Relaxed point defects in TeO2 (P212121)

Each is one defect in a periodic cell, named by the atoms that it adds and removes. Nearby atoms may have rearranged, and its site needn't be the most stable one. Unless it was free, the lattice is the bulk crystal's, which may come from another functional.

One interstitial Na atom (NaO32Te16, charge +1), loosely relaxed in r2SCAN:
49
Lattice="0 -9.7633 0 0 -4.8816 8.7853 -8.8658 -4.8816 0" pbc="T T T"
O -3.161 -11.4 0.338
O -3.18 -6.697 0.266
O -7.627 -11.482 0.394
O -7.649 -6.563 0.384
Te -4.911 -11.886 0.817
Te -4.874 -7.295 0.888
Te -0.524 -7.137 0.892
Te -0.526 -2.264 0.872
Na -6.136 -4.552 1.766
O -3.603 -8.594 1.957
O -8.13 -8.528 1.95
O -3.736 -3.741 1.971
O -8.179 -13.502 2.051
O -0.849 -11.009 2.409
O -5.159 -10.945 2.397
O -5.053 -6.273 2.424
O -0.775 -6.102 2.413
Te -8.337 -9.588 3.46
Te -3.905 -9.587 3.517
Te -8.508 -14.564 3.558
Te -3.744 -4.706 3.551
O -5.572 -14.034 4.017
O -5.661 -9.007 3.978
O -1.215 -4.138 4.009
O -1.334 -9.064 4.076
O -7.872 -8.018 4.724
O -7.889 -13.009 4.765
O -3.386 -12.893 4.759
O -3.474 -7.978 4.765
Te -6.14 -12.441 5.23
Te -1.634 -12.315 5.274
Te -6.121 -7.471 5.255
Te -1.735 -7.429 5.326
O -7.382 -11.016 6.305
O -2.92 -10.954 6.337
O -2.952 -6.012 6.347
O -7.43 -15.877 6.398
O -5.869 -8.559 6.748
O -5.911 -13.44 6.779
O -1.37 -13.386 6.774
O -1.506 -8.482 6.841
Te -2.655 -14.697 7.84
Te -7.164 -9.924 7.782
Te -7.211 -14.769 7.865
Te -2.741 -9.927 7.878
O -5.431 -15.245 8.431
O -0.985 -10.446 8.43
O -0.952 -5.533 8.403
O -5.455 -10.434 8.496

One interstitial Na atom (NaO32Te16, charge -1), loosely relaxed in r2SCAN:
49
Lattice="0 -9.7633 0 0 -4.8816 8.7853 -8.8658 -4.8816 0" pbc="T T T"
O -3.192 -11.558 0.169
O -3.261 -6.666 0.276
O -7.597 -6.458 0.315
O -7.746 -11.336 0.52
Te -4.86 -12.132 0.796
Te -5.014 -7.102 0.862
Te -0.613 -7.133 0.966
Te -0.333 -2.422 1.018
O -3.646 -3.773 1.831
O -8.145 -13.388 2.003
O -3.752 -8.607 1.963
O -7.971 -8.282 1.957
Na -6.722 -9.956 2.107
O -0.749 -10.89 2.338
O -4.987 -11.212 2.408
O -5.126 -6.13 2.438
O -1.04 -6.288 2.568
Te -3.851 -4.695 3.441
Te -8.394 -14.528 3.454
Te -3.828 -9.627 3.507
O -1.285 -3.858 3.737
O -5.619 -13.958 3.973
O -5.65 -9.251 4.025
O -1.245 -9.133 4.073
Te -8.725 -10.032 4.184
O -3.49 -12.771 4.607
O -7.854 -12.945 4.779
O -3.53 -8.067 4.751
Te -6.084 -12.414 5.233
Te -1.733 -12.251 5.152
O -7.96 -8.363 5.166
Te -6.195 -7.652 5.219
Te -1.768 -7.482 5.316
O -2.992 -6.036 6.246
O -3.007 -10.896 6.34
O -7.362 -15.935 6.407
O -7.242 -10.984 6.385
O -1.561 -13.345 6.641
O -5.843 -13.493 6.748
O -5.711 -8.512 6.788
O -1.516 -8.518 6.848
Te -7.19 -14.768 7.821
Te -2.649 -14.763 7.791
Te -7.184 -9.86 7.86
Te -2.797 -9.882 7.889
O -0.937 -5.534 8.226
O -1.075 -10.386 8.539
O -5.427 -10.341 8.507
O -5.525 -15.227 8.621

One interstitial Na atom (NaO32Te16, atomic moments summing to 0.6 μB), loosely relaxed in r2SCAN:
49
Lattice="0 -9.7633 0 0 -4.8816 8.7853 -8.8658 -4.8816 0" pbc="T T T"
O -3.196 -11.619 0.191
O -3.18 -6.593 0.326
O -7.681 -11.294 0.524
O -7.639 -6.669 0.464
Te -4.875 -12.167 0.854
Te -4.902 -7.115 0.891
Te -0.547 -7.1 0.884
Te -0.509 -2.391 1.026
Na -6.409 -9.65 1.863
O -3.638 -3.75 1.904
O -8.159 -13.399 1.976
O -3.654 -8.603 1.985
O -8.303 -8.557 2.161
O -4.975 -11.149 2.396
O -0.841 -10.933 2.396
O -0.985 -6.174 2.451
O -5.117 -6.141 2.45
Te -8.382 -14.495 3.457
Te -3.887 -4.675 3.514
Te -3.744 -9.583 3.557
Te -8.624 -9.822 3.714
O -5.68 -13.872 3.904
O -1.47 -3.947 3.859
O -5.582 -9.175 4.001
O -1.244 -9.04 4.036
O -7.893 -12.954 4.756
O -3.571 -12.798 4.755
O -3.429 -8.006 4.763
O -7.951 -8.259 4.904
Te -6.13 -12.377 5.216
Te -1.784 -12.285 5.256
Te -6.194 -7.637 5.259
Te -1.671 -7.433 5.311
O -2.934 -6.044 6.303
O -7.409 -15.954 6.381
O -3.025 -10.889 6.366
O -7.408 -11.113 6.472
O -5.826 -13.524 6.67
O -1.532 -13.378 6.745
O -5.897 -8.624 6.802
O -1.45 -8.516 6.811
Te -7.141 -14.756 7.757
Te -2.665 -14.813 7.866
Te -7.235 -9.996 7.934
Te -2.74 -9.837 7.871
O -1.012 -10.379 8.449
O -0.945 -5.63 8.355
O -5.471 -15.278 8.521
O -5.452 -10.448 8.5
